Relaxed crystal structures

TaB2 (P63/mmc), relaxed in r2SCAN:
{"group": "P6_3/mmc", "cell": {"a": 3, "c": 8.015}, "sites": [["Ta", "2c", "1/3", "2/3", 0.25], ["B", "4f", "1/3", "2/3", 0.5347]]}

TiTa2W2N3 (I4/mmm), relaxed in r2SCAN:
{"group": "I4/mmm", "cell": {"a": 3.082, "c": 19.771}, "sites": [["Ti", "2a", 0, 0, 0], ["N", "2b", 0, 0, 0.5], ["N", "4e", 0, 0, 0.1029], ["W", "4e", 0, 0, 0.2096], ["Ta", "4e", 0, 0, 0.3857]]}

Ta2WMoN2 (P4mm), relaxed in r2SCAN:
{"group": "P4mm", "cell": {"a": 3.08, "c": 7.828}, "sites": [["W", "1a", 0, 0, 0.099], ["N", "1a", 0, 0, 0.3787], ["Ta", "1a", 0, 0, 0.6675], ["Mo", "1b", 0.5, 0.5, 0.9031], ["N", "1b", 0.5, 0.5, 0.6239], ["Ta", "1b", 0.5, 0.5, 0.3352]]}
